Computed properties of In2Sb2TeSe5 (Pm)

In2Sb2TeSe5 was modelled from InSbTe3 (R3m; itself a constructed crystal) by replacing 83.3% of the Te by Se in an ordered pattern.

Method
Structure relaxed by rVV10 in a DFT program. Relaxed separately: the hybrid HSE06+D3(BJ) and r2SCAN+D3(BJ).

Computing times, on virtual CPUs of a shared AMD EPYC server
Method | k-points | One run
rVV10 | 10×6×4 | 2.4 min on 2 CPUs
r2SCAN+D3(BJ) | 10×6×4 | 1.8 min on 2 CPUs
HISS | 10×6×4 | 97 s on 16 CPUs
HSE06+D3(BJ) | 10×6×4 | 2.2 min on 12 CPUs
One run is the wall time to compute the 10-atom cell from scratch, at fixed geometry with those k-points, plus any analysis of its bands, orbitals and charges, which differs between methods.

Spin-orbit coupling is left out of the properties listed below, though the crystal holds Sb and Te. HSE06+D3(BJ): In tests on layered crystals, this functional made a layer's own lattice about 1% too small, and put the layers about 3% too close. The geometry comes from the rVV10 functional, which tends to make lattice constants too large, by up to about 3%.

Structure
The crystal is monoclinic (Pm). Its primitive cell in POSCAR format:
In2Sb2TeSe5
1.0
-3.6083 0 -2.0833
-3.59 -0.0191 6.2181
1.2093 9.527 -2.0946
In Sb Se Te
2 2 5 1
Direct
0 0.9932 0.0076
0.5 0.5057 0.0003
0 0.2014 0.6151
0.5 0.7048 0.6103
0.5 0.8807 0.1483
0.5 0.106 0.8145
0 0.6105 0.8138
0 0.8197 0.4499
0.5 0.3143 0.4534
0 0.3906 0.1672

Sb has 6 Se at 2.82 to 3.10 Å.

Properties
Property | rVV10 | HSE06+D3(BJ) | r2SCAN+D3(BJ)
Band gap (eV) | 0.30 | 0.59 | 0.61
Formation energy (eV/atom) | −0.319 | −0.396 | −0.423
Volume per atom (Å³) | 28.48 | 25.75 | 27.40
Harmonic-mean electron mass (m_e) | n/a | 0.173 | 0.208
Harmonic-mean hole mass (m_e) | n/a | 0.36 | 0.53

In rVV10 the gap is indirect; the valence edge is mainly Se p; the conduction edge is mainly Sb p and Se p.

Stability
At 0 K, rVV10 finds no imaginary vibration at the zone centre. Its rVV10 energy of mixing from InSbTe3 and InSbSe3 in the R3m structure is +15 meV/atom.